Relaxed point defects in Al5Zr2Nb2Mg (R-3m)

Each is one defect in a periodic cell, named by the atoms that it adds and removes. Nearby atoms may have rearranged, and its site needn't be the most stable one. Unless it was free, the lattice is the bulk crystal's, which may come from another functional.

One Mg vacancy (Al40Mg7Nb16Zr16), relaxed in r2SCAN:
79
Lattice="10.5072 0 0 -5.2536 9.0995 0 21.0145 -12.1327 14.849" pbc="T T T"
Al 5.254 0.002 0.005
Al 10.507 0 0.02
Al 2.628 4.549 0.005
Al 7.879 4.549 0.005
Zr 0 3.034 0.588
Zr 5.254 3.033 0.582
Zr -2.626 7.583 0.588
Zr 2.626 7.583 0.588
Al 5.254 -1.541 2.221
Al 3.912 0.771 2.223
Al 6.595 0.771 2.223
Al 2.624 3.002 2.223
Al 7.883 3.002 2.223
Al 1.292 5.32 2.221
Al 3.966 5.326 2.223
Al 6.542 5.326 2.223
Al 9.215 5.32 2.221
Al 10.507 -1.525 2.255
Al 9.187 0.762 2.255
Al 11.828 0.762 2.255
Nb 7.842 -1.539 3.566
Nb 13.172 -1.539 3.566
Nb 5.254 3.033 3.554
Nb 10.507 3.077 3.566
Zr 15.761 -3.033 4.835
Zr 10.507 -2.931 4.841
Mg 5.254 0.027 4.808
Zr 7.969 1.465 4.841
Zr 13.045 1.465 4.841
Mg 2.65 4.536 4.808
Mg 7.857 4.536 4.808
Nb 7.852 -1.533 6.046
Nb 13.162 -1.533 6.046
Nb 5.254 3.033 6.049
Nb 10.507 3.065 6.046
Al 9.196 -3.792 7.41
Al 11.819 -3.792 7.41
Al 14.445 -3.793 7.415
Al 17.077 -3.793 7.415
Al 10.507 -1.505 7.406
Al 15.761 -1.514 7.415
Al 6.568 0.76 7.41
Al 9.204 0.752 7.406
Al 11.81 0.752 7.406
Al 14.447 0.76 7.41
Al 7.879 3.032 7.41
Al 13.135 3.032 7.41
Nb 15.761 -6.068 8.786
Nb 21.014 -6.066 8.784
Nb 13.133 -1.516 8.786
Nb 18.389 -1.516 8.786
Mg 18.389 -7.582 10.033
Mg 23.64 -7.582 10.033
Zr 13.135 -4.549 10
Zr 18.387 -4.549 10
Mg 15.761 -3.033 10.04
Mg 21.014 -3.035 10.033
Zr 10.507 0 10.008
Zr 15.761 -0.001 10
Nb 15.761 -6.067 11.292
Nb 21.014 -6.066 11.298
Nb 13.133 -1.516 11.292
Nb 18.388 -1.516 11.292
Al 17.052 -8.354 12.635
Al 19.724 -8.355 12.633
Al 22.305 -8.355 12.633
Al 24.977 -8.354 12.635
Al 18.387 -6.04 12.633
Al 23.642 -6.04 12.633
Al 14.426 -3.804 12.639
Al 17.096 -3.804 12.639
Al 19.678 -3.804 12.633
Al 22.351 -3.804 12.633
Al 15.761 -1.491 12.639
Al 21.014 -1.491 12.635
Zr 23.64 -10.617 14.279
Zr 28.896 -10.617 14.279
Zr 21.014 -6.066 14.272
Zr 26.268 -6.065 14.279

One Zr vacancy (Al40Mg8Nb16Zr15), relaxed in r2SCAN:
79
Lattice="10.5072 0 0 -5.2536 9.0995 0 21.0145 -12.1327 14.849" pbc="T T T"
Al 10.507 0 0.005
Al -2.594 4.569 0.007
Al 2.594 4.569 0.007
Al 0 9.062 0.007
Zr 0 3.041 0.576
Zr -2.62 7.579 0.576
Zr 2.62 7.579 0.576
Al 5.254 -1.546 2.232
Al 10.507 -1.543 2.22
Al 3.907 0.742 2.234
Al 6.601 0.742 2.234
Al 9.171 0.771 2.22
Al 11.843 0.771 2.22
Al 2.596 3.012 2.234
Al 7.912 3.012 2.234
Al 1.288 5.323 2.232
Al 3.943 5.345 2.234
Al 6.565 5.345 2.234
Al 9.219 5.323 2.232
Nb 5.254 3.033 3.449
Nb 7.885 -1.514 3.562
Nb 13.13 -1.514 3.562
Nb 10.507 3.028 3.562
Zr 10.507 -3.032 4.833
Zr 15.761 -3.033 4.849
Mg 5.254 0 4.806
Mg 10.507 0 4.816
Zr 7.882 1.516 4.833
Zr 13.133 1.516 4.833
Mg 2.627 4.55 4.806
Mg 7.88 4.55 4.806
Nb 5.254 3.033 5.972
Nb 7.88 -1.517 6.068
Nb 13.135 -1.517 6.068
Nb 10.507 3.034 6.068
Al 9.195 -3.796 7.415
Al 11.819 -3.796 7.415
Al 14.448 -3.791 7.43
Al 17.074 -3.791 7.43
Al 10.507 -1.519 7.428
Al 15.761 -1.517 7.43
Al 6.564 0.762 7.415
Al 9.192 0.759 7.428
Al 11.823 0.759 7.428
Al 14.45 0.762 7.415
Al 7.876 3.034 7.415
Al 13.138 3.034 7.415
Nb 15.761 -6.065 8.79
Nb 21.014 -6.066 8.779
Nb 13.136 -1.518 8.79
Nb 18.386 -1.518 8.79
Mg 18.39 -7.581 10.028
Mg 23.639 -7.581 10.028
Zr 13.137 -4.548 10.012
Zr 18.385 -4.548 10.012
Mg 21.014 -3.036 10.028
Zr 10.507 0 9.995
Zr 15.761 -0.003 10.012
Mg 15.761 -3.033 10.055
Nb 15.761 -6.073 11.32
Nb 21.014 -6.066 11.3
Nb 13.129 -1.513 11.32
Nb 18.393 -1.513 11.32
Al 19.724 -8.358 12.633
Al 22.305 -8.358 12.633
Al 17.064 -8.347 12.574
Al 24.965 -8.347 12.574
Al 18.385 -6.038 12.633
Al 23.644 -6.038 12.633
Al 14.423 -3.805 12.646
Al 17.098 -3.805 12.646
Al 19.676 -3.803 12.633
Al 22.353 -3.803 12.633
Al 15.761 -1.489 12.646
Al 21.014 -1.505 12.574
Zr 23.723 -10.569 14.307
Zr 28.813 -10.569 14.307
Zr 26.268 -6.161 14.307
Zr 21.014 -6.066 14.253

One Nb vacancy (Al40Mg8Nb15Zr16), relaxed in r2SCAN:
79
Lattice="10.5072 0 0 -5.2536 9.0995 0 21.0145 -12.1327 14.849" pbc="T T T"
Al 10.509 -0.006 0.014
Al 2.627 4.541 0.008
Al 7.884 4.541 0.009
Al 0.002 9.093 0.005
Zr 5.253 3.028 0.547
Zr 0 3.025 0.587
Zr -2.627 7.576 0.589
Zr 2.629 7.575 0.585
Al 5.256 -1.55 2.223
Al 10.508 -1.554 2.236
Al 3.928 0.77 2.221
Al 6.584 0.768 2.228
Al 9.171 0.764 2.238
Al 11.846 0.764 2.236
Al 2.639 3.003 2.241
Al 7.872 3.003 2.238
Al 1.294 5.312 2.233
Al 3.964 5.301 2.236
Al 6.545 5.3 2.235
Al 9.217 5.31 2.231
Nb 5.254 3.018 3.472
Nb 7.891 -1.518 3.565
Nb 13.129 -1.527 3.581
Nb 10.525 3.008 3.569
Mg 5.257 -0.018 4.772
Mg 10.499 -0.01 4.833
Zr 13.125 1.513 4.842
Mg 2.617 4.546 4.819
Mg 7.882 4.534 4.815
Zr 10.499 -3.046 4.862
Zr 15.752 -3.023 4.865
Zr 7.856 1.503 4.874
Nb 13.061 -1.629 6.091
Nb 7.836 -1.507 6.102
Al 5.205 3.049 6.051
Nb 10.525 3.011 6.092
Al 14.459 -3.817 7.427
Al 17.083 -3.804 7.429
Al 10.494 -1.525 7.445
Al 15.664 -1.439 7.431
Al 11.946 0.704 7.443
Al 9.201 0.75 7.448
Al 13.172 -6.083 7.487
Al 11.824 -3.803 7.485
Al 19.683 -3.781 7.482
Al 16.982 0.794 7.492
Al 13.226 2.962 7.478
Nb 15.804 -6.089 8.809
Nb 21.075 -6.024 8.783
Nb 13.128 -1.575 8.801
Nb 18.383 -1.512 8.816
Zr 13.133 -4.556 10.006
Zr 18.402 -4.579 10.001
Zr 10.525 -0.008 10.011
Zr 15.78 -0.008 10.023
Mg 18.408 -7.596 10.065
Mg 23.65 -7.586 10.06
Mg 15.77 -3.044 10.052
Mg 21.019 -3.048 10.059
Nb 15.765 -6.069 11.311
Nb 21.015 -6.067 11.301
Nb 13.138 -1.524 11.296
Nb 18.371 -1.514 11.311
Al 17.057 -8.36 12.637
Al 19.728 -8.358 12.644
Al 22.307 -8.359 12.641
Al 24.981 -8.36 12.635
Al 18.394 -6.049 12.643
Al 23.643 -6.046 12.643
Al 14.43 -3.81 12.64
Al 17.099 -3.811 12.639
Al 19.682 -3.813 12.641
Al 22.354 -3.81 12.643
Al 15.763 -1.497 12.641
Al 21.019 -1.497 12.637
Zr 23.635 -10.63 14.273
Zr 28.905 -10.63 14.269
Zr 21.016 -6.073 14.278
Zr 26.274 -6.067 14.269

One Al vacancy (Al39Mg8Nb16Zr16), relaxed in r2SCAN:
79
Lattice="10.5072 0 0 -5.2536 9.0995 0 21.0145 -12.1327 14.849" pbc="T T T"
Al -0.001 0 0
Al 5.255 0 0
Al 2.627 4.552 0.002
Zr 0.001 3.032 0.578
Zr 5.253 3.032 0.578
Zr -2.627 7.58 0.577
Zr 2.627 7.582 0.572
Al 5.253 -1.542 2.224
Al 10.508 -1.542 2.224
Al 3.918 0.77 2.221
Al 6.589 0.771 2.219
Al 9.172 0.771 2.219
Al 11.843 0.77 2.221
Al 2.627 3.01 2.222
Al 7.88 3.007 2.213
Al 1.292 5.324 2.222
Al 3.962 5.324 2.222
Al 6.546 5.321 2.219
Al 9.215 5.321 2.219
Nb 7.88 -1.49 3.558
Nb 13.134 -1.517 3.554
Nb 5.25 3.037 3.567
Nb 10.511 3.037 3.567
Mg 5.248 -0.009 4.813
Mg 10.513 -0.009 4.813
Zr 7.88 1.497 4.83
Zr 13.134 1.52 4.849
Mg 7.88 4.532 4.796
Mg 2.627 4.552 4.812
Zr 10.521 -3.048 4.858
Zr 15.747 -3.048 4.858
Nb 13.134 -1.567 6.073
Nb 7.88 -1.495 6.066
Nb 5.18 3.017 6.065
Nb 10.581 3.017 6.065
Al 18.388 -6.066 7.425
Al 11.833 -3.913 7.429
Al 14.435 -3.913 7.429
Al 9.188 -3.774 7.423
Al 17.08 -3.774 7.423
Al 10.507 -1.517 7.425
Al 15.761 -1.517 7.425
Al 11.826 0.741 7.426
Al 14.442 0.741 7.426
Al 6.579 0.88 7.42
Al 9.182 0.88 7.42
Nb 15.835 -6.05 8.784
Nb 20.941 -6.05 8.784
Nb 13.134 -1.538 8.783
Nb 18.388 -1.467 8.776
Mg 18.388 -7.585 10.037
Zr 18.388 -4.554 10
Zr 13.134 -4.53 10.019
Mg 15.767 -3.024 10.036
Mg 21.009 -3.024 10.036
Zr 10.493 0.015 9.991
Zr 15.775 0.015 9.991
Mg 23.641 -7.566 10.053
Nb 15.765 -6.07 11.282
Nb 21.011 -6.07 11.282
Nb 13.134 -1.543 11.291
Nb 18.388 -1.517 11.295
Al 17.052 -8.357 12.627
Al 19.723 -8.357 12.627
Al 22.307 -8.354 12.63
Al 24.976 -8.354 12.63
Al 18.388 -6.043 12.627
Al 23.641 -6.04 12.636
Al 14.425 -3.804 12.63
Al 17.097 -3.804 12.628
Al 19.679 -3.804 12.628
Al 22.35 -3.804 12.63
Al 15.761 -1.491 12.625
Al 21.014 -1.491 12.625
Zr 23.641 -10.613 14.272
Zr 28.895 -10.615 14.277
Zr 21.014 -6.065 14.271
Zr 26.269 -6.065 14.271
Al 18.388 -7.585 14.847
